Relaxed crystal structures

EuCO2Cl (C2/m), relaxed in r2SCAN:
{"group": "C2/m", "cell": {"a": 5.948, "b": 5.815, "c": 9.022, "beta": 95.06}, "sites": [["Eu", "4i", 0.198, 0, 0.2716], ["C", "4g", 0, 0.3706, 0], ["O", "8j", 0.0554, 0.2688, 0.8841], ["Cl", "4i", 0.2642, 0, 0.6073]]}

EuCO3 (R-3c), relaxed in r2SCAN:
{"group": "R-3c", "cell": {"a": 5.208, "c": 18.228}, "sites": [["Eu", "6b", 0, 0, 0], ["C", "6a", 0, 0, 0.25], ["O", "18e", 0.2475, 0, 0.25]]}

EuHfO3 (I4/mcm), relaxed in r2SCAN:
{"group": "I4/mcm", "cell": {"a": 5.719, "c": 8.291}, "sites": [["Eu", "4b", 0, 0.5, 0.25], ["Hf", "4c", 0, 0, 0], ["O", "4a", 0, 0, 0.25], ["O", "8h", 0.1905, 0.6905, 0]]}

EuB2O2F4 (P1), relaxed in r2SCAN:
{"group": "P1", "cell": {"a": 4.207, "b": 4.71, "c": 5.532, "alpha": 100.42, "beta": 99.23, "gamma": 104.12}, "sites": [["Eu", "1a", 0, 0, 0], ["B", "1a", 0.4156, 0.4143, 0.6799], ["B", "1a", 0.8521, 0.4309, 0.4283], ["O", "1a", 0.1086, 0.2994, 0.5048], ["O", "1a", 0.7086, 0.5755, 0.6123], ["F", "1a", 0.3765, 0.6078, 0.907], ["F", "1a", 0.4862, 0.1561, 0.7713], ["F", "1a", 0.5918, 0.1762, 0.2523], ["F", "1a", 0.9625, 0.6263, 0.2655]]}

EuBeSiO4 (P63), relaxed in r2SCAN:
{"group": "P6_3", "cell": {"a": 4.817, "c": 8.34}, "sites": [["Eu", "2a", 0, 0, 0.25], ["Si", "2b", "1/3", "2/3", 0.4592], ["Be", "2b", "1/3", "2/3", 0.0695], ["O", "2b", "1/3", "2/3", 0.2647], ["O", "6c", 0.3555, 0.001, 0.0161]]}

EuB2O3F2 (Pnc2), relaxed in r2SCAN:
{"group": "Pnc2", "cell": {"a": 4.528, "b": 7.695, "c": 4.457}, "sites": [["Eu", "2b", 0.5, 0, 0], ["O", "2a", 0, 0, 0.3653], ["O", "4c", -0.0292, 0.1894, 0.8026], ["B", "4c", 0.0544, 0.3327, -0.0056], ["F", "4c", 0.4012, 0.3299, 0.0015]]}
